Relaxed surfaces of Ca3Al2Cu2S2O5 (I4/mmm)

Miller indices refer to the conventional cell with roughly a = 3.8 Å, c = 25.4 Å. A slab's termination, or an adsorbate's site, needn't be the most stable one. Unless it was free, the lattice is the bulk crystal's, which may come from another functional.

A (105) slab (16 Al, 24 Ca, 16 Cu, 40 O and 16 S atoms), relaxed in r2SCAN:
112
Lattice="7.4149 0 0 -1.8537 15.8016 0 0 0 27.0307" pbc="T T F"
O 3.708 14.313 7.621
O 0 14.121 7.705
Ca 5.561 1.227 8.057
Al 1.819 14.328 8.212
Al 5.594 14.326 8.212
Ca 0.001 11.799 8.505
Ca 3.706 11.769 8.502
Cu 0.042 8.391 8.602
Cu 3.662 8.395 8.605
O -0.183 2.654 8.746
O 3.889 2.658 8.747
S -0.021 6.132 8.717
S 3.726 6.134 8.718
S 1.849 9.719 8.818
S 5.563 9.673 8.874
Ca 1.852 3.733 9.034
O 1.89 12.897 9.21
O 5.526 12.886 9.201
O 1.924 15.707 9.238
O 5.49 15.703 9.243
Ca 5.56 4.036 9.549
Cu 1.853 6.989 9.692
Cu 5.559 7.192 9.724
Al 0.04 1.502 10.139
Al 3.666 1.502 10.137
O 1.854 1.737 10.316
O 5.56 1.571 10.399
O 0 12.015 10.777
O 3.708 11.951 10.807
Ca -0.001 15.026 10.801
Ca 3.706 14.988 10.824
Al 1.857 12.213 10.974
Al 5.558 12.213 10.972
Cu -0.008 6.188 11.13
Cu 3.712 6.182 11.13
Ca -0.001 9.668 11.374
Ca 3.708 9.664 11.376
O 0.066 0.609 11.834
O 3.641 0.605 11.833
S -0.006 3.978 11.887
S 3.715 3.983 11.909
O 1.874 13.663 12.019
O 5.541 13.671 12.008
S 1.855 7.512 12.052
S 5.559 7.517 12.075
O 1.82 10.886 12.261
O 5.596 10.897 12.272
Ca 1.857 1.893 12.704
Ca 5.557 1.861 12.702
Cu 1.849 5.198 12.703
Cu 5.565 5.193 12.747
Al 5.562 15.09 13.148
Al 1.852 15.087 13.15
O 3.707 15.315 13.246
O 0 15.216 13.29
Ca 3.711 12.521 13.522
Ca -0.003 12.559 13.509
O 3.707 9.863 13.741
O 0.001 9.764 13.785
Al 1.856 9.993 13.88
Al 5.56 9.99 13.883
Cu -0.004 4.085 14.284
Cu 3.712 4.08 14.328
Ca 0.004 7.417 14.329
Ca 3.704 7.384 14.326
O 1.887 14.193 14.769
O 5.527 14.182 14.759
S 0.002 1.761 14.955
S 3.706 1.765 14.979
O 1.833 11.416 15.011
O 5.581 11.409 15.022
S 1.846 5.294 15.121
S 5.567 5.3 15.144
O 1.92 8.673 15.197
O 5.495 8.668 15.196
Ca 0 15.415 15.655
Ca 3.708 15.411 15.657
Cu 1.849 3.096 15.901
Cu 5.569 3.089 15.901
Al 1.851 12.866 16.057
Al 5.564 12.866 16.058
Ca 0.002 10.091 16.207
Ca 3.708 10.054 16.229
O 0 13.129 16.224
O 3.708 13.064 16.253
O 0.001 7.707 16.632
O 3.707 7.541 16.715
Al 1.895 7.775 16.894
Al 5.521 7.775 16.892
Cu 0.002 2.086 17.307
Cu 3.709 2.289 17.339
Ca 0.001 5.242 17.482
O 1.783 9.372 17.793
O 5.632 9.376 17.788
O 1.818 12.182 17.821
O 5.597 12.193 17.83
Ca 3.71 5.545 17.997
S 1.858 15.361 18.213
S 5.56 15.406 18.156
S 1.836 3.144 18.313
S 5.582 3.146 18.314
O 1.672 6.62 18.284
O 5.745 6.623 18.285
Cu 1.899 0.882 18.426
Cu 5.519 0.886 18.429
Ca 0.001 13.31 18.529
Ca 3.707 13.281 18.526
Al 1.889 10.751 18.819
Al 5.528 10.753 18.819
Ca 0 8.05 18.974
O 3.708 10.958 19.326
O -0.001 10.766 19.409

A (105) slab (8 Al, 12 Ca, 8 Cu, 20 O and 8 S atoms), relaxed in r2SCAN with the first 22 atoms held:
56
Lattice="3.7074 0 0 -1.8537 15.8016 0 0 0 26.733" pbc="T T F"
Cu 0 6.27 11.263
Ca 0 9.693 11.454
O 0 0.575 11.716
S 0 3.97 11.887
O 1.854 13.627 12.014
S 1.854 7.482 12.141
O 1.854 10.878 12.312
Ca 1.854 1.759 12.574
Cu 1.854 5.182 12.765
Al 1.854 15.068 13.058
O 0 15.289 13.218
Ca 0 12.54 13.515
O 0 9.79 13.813
Al 1.854 10.011 13.973
Cu 0 4.095 14.266
Ca 0 7.518 14.456
O 1.854 14.202 14.719
S 0 1.795 14.889
O 1.854 11.452 15.017
S 1.854 5.308 15.144
O 1.854 8.703 15.314
Ca 0 15.386 15.577
O 0 14.279 7.627
Ca 1.854 1.264 7.941
Al 1.854 14.331 8.107
Ca 0 11.809 8.508
O 0 2.618 8.618
Cu 0 8.454 8.653
S 0 6.194 8.776
S 1.854 9.758 8.874
O -1.854 15.799 9.051
O 1.854 12.992 9.246
Ca 1.854 4.118 9.543
Cu 1.854 7.189 9.816
Al 0 1.523 10.121
O 1.854 1.653 10.216
Ca 0 14.819 10.745
O 0 11.997 10.786
Al 1.854 12.161 10.996
Cu 1.854 3.111 15.86
Al 1.854 12.879 16.073
O 0 13.162 16.206
Ca 0 10.016 16.434
O 0 7.669 16.767
Al 1.854 7.832 17.182
Cu 0 2.204 17.32
O 1.854 9.505 17.836
O 1.854 12.249 17.813
Ca 0 5.526 17.903
S 1.854 15.427 18.104
S 1.854 3.076 18.256
O 1.854 6.507 18.317
Cu 1.854 0.843 18.36
Ca 0 13.287 18.541
Al 1.854 10.837 18.907
O 0 11.113 19.401

A (001) slab (4 Al, 6 Ca, 4 Cu, 10 O and 4 S atoms), relaxed in r2SCAN:
28
Lattice="5.2431 0 0 0 5.2431 0 0 0 27.8178" pbc="T T F"
Cu 1.311 1.311 8.133
Cu 1.311 3.932 8.133
S 2.858 0 8.764
S 5.007 2.622 8.764
Ca 5.213 0 10.406
Ca 2.651 2.622 10.406
O 1.311 1.311 11.808
O 1.311 3.932 11.808
O 3.932 1.311 11.909
O 3.932 3.932 11.909
Al 2.6 0 12.131
Al 0.022 2.622 12.131
O 2.535 0 13.909
Ca 5.224 0 13.909
O 0.087 2.622 13.909
Ca 2.641 2.622 13.909
Al 2.6 0 15.687
Al 0.022 2.622 15.687
O 3.932 1.311 15.909
O 3.932 3.932 15.909
O 1.311 1.311 16.009
O 1.311 3.932 16.009
Ca 5.213 0 17.411
Ca 2.651 2.622 17.411
S 2.858 0 19.054
S 5.007 2.622 19.054
Cu 1.311 1.311 19.685
Cu 1.311 3.932 19.685

A (103) slab (8 Al, 12 Ca, 8 Cu, 20 O and 8 S atoms), relaxed in r2SCAN with the first 23 atoms held:
56
Lattice="3.7074 0 0 -1.8537 13.9538 0 0 0 29.1396" pbc="T T F"
O 1.854 8.044 11.728
Ca 0 4.081 12.027
Al 1.854 9.675 12.437
O 0 9.926 12.546
Cu 0 0.697 12.578
O 1.854 5.423 12.61
S 1.854 2.07 13.175
Ca 0 7.305 13.428
S 1.854 12.539 13.682
O 1.854 9.187 14.246
O 0 4.684 14.311
Cu 0 13.912 14.278
Al 1.854 4.934 14.419
Ca 0 10.529 14.829
O 1.854 6.566 15.128
Ca 0 2.604 15.428
Al 1.854 8.198 15.837
O 0 8.448 15.946
O 1.854 3.945 16.011
Cu 1.854 13.174 15.978
S 1.854 0.593 16.575
Ca 0 5.827 16.829
S 1.854 11.062 17.082
O 0 7.499 7.394
Al 1.854 7.842 7.819
O 1.854 9.383 8.589
Ca 0 5.483 8.704
Al 1.854 11.064 9.142
O 0 11.366 9.082
O 1.854 6.714 9.187
Cu 0 2.233 9.557
S 1.854 3.52 9.557
Ca 0 8.949 10.123
S 0 0.048 10.186
Cu 1.854 1.231 10.925
O 0 6.156 10.92
O 1.854 10.704 10.903
Al 1.854 6.4 11.038
Ca 0 12.125 11.396
O 0 3.197 17.733
O 1.854 7.773 17.66
Cu 0 12.534 17.747
Al 1.854 3.432 17.799
Ca 0 9.099 18.214
O 1.854 5.138 18.382
Ca 0 1.154 19.038
Al 1.854 6.725 19.188
O 0 6.924 19.287
Cu 1.854 11.881 19.315
O 1.854 2.657 19.505
Ca 0 4.374 19.921
S 0 13.012 20.117
Cu 0 10.805 20.704
S 1.854 9.447 20.783
O 1.854 6.085 20.977
Ca 0 7.399 21.461

A (101) slab (6 Al, 9 Ca, 6 Cu, 15 O and 6 S atoms), relaxed in r2SCAN with the first 14 atoms held:
42
Lattice="3.7074 0 0 -1.8537 12.9313 0 0 0 25.6189" pbc="T T F"
O 0 9.838 11.179
Al 1.854 10.108 11.218
O 1.854 11.868 11.473
Al 0 0.698 11.728
O 1.854 0.968 11.767
S 0 3.788 12.176
Cu 1.854 5.27 12.391
Ca 0 8.124 12.804
O 1.854 9.572 13.014
Ca 0 11.603 13.308
O 0 0.702 13.602
Ca 1.854 2.15 13.812
Cu 0 5.004 14.225
S 1.854 6.486 14.44
O 0 10.214 7.438
Al 1.854 10.64 7.746
O 1.854 1.44 8.044
O 1.854 12.327 8.105
Al 0 1.165 8.178
S 0 4.388 8.38
Cu 1.854 5.488 8.899
Ca 0 8.58 9.195
O 1.854 9.885 9.356
Ca 0 12.31 9.677
O 0 1.288 9.975
Ca 1.854 2.772 10.05
Cu 0 5.436 10.554
S 1.854 7.009 10.705
O 0 9.278 14.879
Al 1.854 9.535 14.891
O 1.854 11.328 15.016
Al 0 0.139 15.368
O 1.854 0.349 15.405
S 0 3.144 15.964
Cu 1.854 4.835 16.031
Ca 0 7.681 16.733
O 1.854 9.261 16.744
Ca 0 11.008 16.687
O 0 0.064 17.253
Ca 1.854 1.442 17.378
Cu 0 4.751 17.662
S 1.854 5.864 18.194
